Relaxed point defects in Hf6Pd16Al7 (Fm-3m)

Each is one defect in a periodic cell, named by the atoms that it adds and removes. Nearby atoms may have rearranged, and its site needn't be the most stable one. Unless it was free, the lattice is the bulk crystal's, which may come from another functional.

One interstitial C atom (Al14CHf12Pd32), relaxed in LDA with the lattice free:
59
Lattice="-6.0456 0 6.0456 6.0456 0 6.0456 0 12.0883 0" pbc="T T T"
Hf 0.002 0.032 2.272
Al 0.002 3.036 2.98
Al 0.002 9.115 2.98
Hf 0.002 6.076 3.565
Pd -1.945 4.126 4.061
Pd 1.95 4.126 4.061
Pd -1.945 8.026 4.061
Pd 1.95 8.026 4.061
Pd -1.417 1.454 4.589
Pd 1.422 1.454 4.589
Pd -1.417 10.698 4.589
Pd 1.422 10.698 4.589
Hf -3.734 0.032 6.008
Al 0.002 0.032 6.008
Hf 3.738 0.032 6.008
Al -3.025 3.036 6.008
Al 3.03 3.036 6.008
Hf 0.002 3.641 6.008
Hf -2.44 6.076 6.008
Hf 2.445 6.076 6.008
Hf 0.002 8.511 6.008
Al -3.025 9.115 6.008
Al 3.03 9.115 6.008
Pd -1.417 1.454 7.427
Pd 1.422 1.454 7.427
Pd -4.619 4.656 7.432
Pd 4.624 4.656 7.432
Pd -4.619 7.495 7.432
Pd 4.624 7.495 7.432
Pd -1.417 10.698 7.427
Pd 1.422 10.698 7.427
Pd -4.064 2.008 7.987
Pd 4.069 2.008 7.987
Pd -1.945 4.126 7.956
Pd 1.95 4.126 7.956
Pd -1.945 8.026 7.956
Pd 1.95 8.026 7.956
Pd -4.064 10.144 7.987
Pd 4.069 10.144 7.987
Hf 0.002 6.076 8.451
Al -3.02 0.032 9.031
Al 3.025 0.032 9.031
Al 0.002 3.036 9.036
Al -3.02 6.076 9.031
Al 3.025 6.076 9.031
Al 0.002 9.115 9.036
Hf 0.002 0.032 9.744
Pd -1.976 2.008 10.075
Pd 1.981 2.008 10.075
Pd -1.976 10.144 10.075
Pd 1.981 10.144 10.075
Pd -1.422 4.656 10.63
Pd 1.427 4.656 10.63
Pd -1.422 7.495 10.63
Pd 1.427 7.495 10.63
C 0.002 0.032 12.054
Hf 0.002 2.345 12.054
Al 0.002 6.076 12.054
Hf 0.002 9.807 12.054
